Relaxed structures: P21/m Nb2Se3(10-1) on Fm-3m CaF2(111)

2 cells of Nb2Se3(10-1) on 5 of CaF2(111), with [010] along [1-21]; the film is strained by −3.7% and −3.8% in the plane and +2.7% along its normal. The learned potential PET-MAD placed the film on the substrate, for up to three pairs of terminations. DFT then relaxed up to 6 Å on each side of the interface, with the rest of the substrate held and the rest of the film rigid, and the same atoms of each slab alone.

The interface (30 Ca, 60 F, 16 Nb and 24 Se atoms), relaxed in r2SCAN+rVV10:
130
Lattice="0 6.6465 0 -9.5934 -3.3233 0 0 0 43.2" pbc="T T F"
F -9.589 -3.321 6.971
F -7.67 0.002 6.971
F -3.833 0.002 6.971
F -5.752 3.325 6.971
F -1.914 3.325 6.971
Ca -7.673 -2.217 7.779
Ca -9.591 1.106 7.779
Ca -5.754 1.106 7.779
Ca -1.917 1.106 7.779
Ca -3.835 4.429 7.779
F -9.589 -1.108 8.57
F -5.752 -1.108 8.57
F -7.67 2.216 8.57
F -3.833 2.216 8.57
F -1.914 5.539 8.57
F -7.674 -2.216 10.112
F -5.756 1.107 10.112
F -1.918 1.107 10.112
F -3.837 4.43 10.112
F 0 4.43 10.112
Ca -5.76 -1.108 10.896
Ca -7.678 2.215 10.896
Ca -3.841 2.215 10.896
Ca -0.004 2.215 10.896
Ca -1.922 5.538 10.896
F -7.675 -0.002 11.685
F -3.837 -0.002 11.685
F -5.756 3.322 11.685
F -1.919 3.322 11.685
F 0 6.645 11.685
F -5.756 -1.108 13.256
F -7.675 2.215 13.256
F -3.837 2.216 13.256
F 0 2.215 13.256
F -1.919 5.539 13.256
Ca -7.675 0 14.039
Ca -3.837 0 14.039
Ca 0 0 14.039
Ca -5.756 3.323 14.039
Ca -1.919 3.323 14.039
F -7.675 -2.216 14.822
F -5.756 1.108 14.822
F -1.919 1.108 14.822
F -3.837 4.431 14.822
F 0 4.431 14.822
F -7.675 0 16.389
F -3.837 0 16.389
F 0 0 16.389
F -5.756 3.323 16.389
F -1.919 3.323 16.389
Ca -7.675 -2.216 17.172
Ca -5.756 1.108 17.172
Ca -1.919 1.108 17.172
Ca -3.837 4.431 17.172
Ca 0 4.431 17.172
F -5.756 -1.108 17.956
F -7.675 2.215 17.956
F -3.837 2.216 17.956
F 0 2.215 17.956
F -1.919 5.539 17.956
F -7.679 -2.175 19.512
F -5.757 1.135 19.519
F -1.92 1.108 19.503
F -3.811 4.388 19.513
F -0.018 4.405 19.521
Ca -1.911 5.511 20.245
Ca -9.579 -1.114 20.324
Ca -5.764 -1.072 20.288
Ca -7.66 2.259 20.281
Ca -3.872 2.193 20.355
F -3.796 -0.064 21.004
F -0.011 0 21.023
F -7.684 0.095 21.089
F -5.758 3.43 21.067
F -1.932 3.172 21.191
F -1.829 5.417 22.511
F -5.797 -0.943 22.633
F -7.664 2.42 22.591
F -9.267 -1.233 22.742
F -4.427 1.866 22.703
Ca -3.738 -0.171 23.296
Ca -0.066 6.567 23.329
Ca -7.62 0.157 23.463
F -1.95 1.096 23.527
Ca -1.802 3.3 23.462
Ca -5.817 3.452 23.464
F -3.781 4.292 23.721
F -9.547 1.11 24.021
F -7.043 -1.694 24.816
F -6.751 1.731 24.89
Se -4.861 0.041 26.354
Se -1.904 1.748 26.406
Se -4.862 3.383 26.422
Se -1.935 5.058 26.374
Se -8.687 0.054 26.815
Se -8.688 3.357 26.77
Nb -6.788 -1.625 27.108
Nb -6.761 1.711 27.121
Nb -3.73 1.712 28.143
Nb -3.732 5.063 28.141
Nb -1.323 0.059 28.274
Nb -1.319 3.409 28.285
Nb -7.875 0.074 29.269
Nb -7.88 3.393 29.255
Se -5.997 -1.592 29.589
Se -5.994 1.734 29.601
Se -3.174 0.068 29.99
Se -3.178 3.391 29.982
Se -0.172 1.726 30.094
Se -0.171 5.052 30.103
Se -7.658 0.066 32.371
Se -7.658 3.389 32.371
Se -4.687 -1.595 32.56
Se -4.687 1.729 32.56
Se -1.892 0.067 32.819
Se -1.892 3.39 32.819
Nb -9.583 -1.596 33.124
Nb -9.583 1.727 33.124
Nb -6.539 -1.597 34.263
Nb -6.539 1.726 34.263
Nb -4.18 0.068 34.404
Nb -4.18 3.391 34.404
Nb -1.084 0.071 35.197
Nb -1.084 3.394 35.197
Se -8.835 -1.594 35.676
Se -8.835 1.729 35.676
Se -2.888 1.728 36.116
Se -2.888 5.052 36.116
Se -5.994 0.068 36.159
Se -5.994 3.391 36.159

The strained slab of P21/m Nb2Se3(10-1) alone (16 Nb and 24 Se atoms), relaxed in r2SCAN+rVV10:
40
Lattice="0 6.6465 0 -9.5934 -3.3233 0 0 0 23.04" pbc="T T F"
Se -4.959 0.119 6.584
Se -1.893 1.773 6.597
Se -4.959 3.442 6.584
Se -1.893 5.096 6.597
Se -8.595 0.112 7.085
Se -8.595 3.436 7.085
Nb -6.736 -1.547 7.563
Nb -6.736 1.776 7.563
Nb -3.723 1.775 8.342
Nb -3.723 5.098 8.342
Nb -1.301 0.118 8.489
Nb -1.301 3.441 8.489
Nb -7.856 0.118 9.632
Nb -7.856 3.441 9.632
Se -5.946 -1.541 9.964
Se -5.946 1.782 9.964
Se -3.16 0.118 10.184
Se -3.16 3.442 10.184
Se -0.187 1.774 10.362
Se -0.187 5.098 10.362
Se -7.657 0.113 12.629
Se -7.657 3.436 12.629
Se -4.686 -1.547 12.818
Se -4.686 1.776 12.818
Se -1.891 0.114 13.077
Se -1.891 3.437 13.077
Nb -9.582 -1.549 13.383
Nb -9.582 1.774 13.383
Nb -6.538 -1.55 14.521
Nb -6.538 1.773 14.521
Nb -4.178 0.115 14.662
Nb -4.178 3.438 14.662
Nb -1.082 0.118 15.455
Nb -1.082 3.441 15.455
Se -8.834 -1.547 15.934
Se -8.834 1.776 15.934
Se -5.992 0.115 16.417
Se -2.886 1.776 16.374
Se -5.992 3.438 16.417
Se -2.886 5.099 16.374
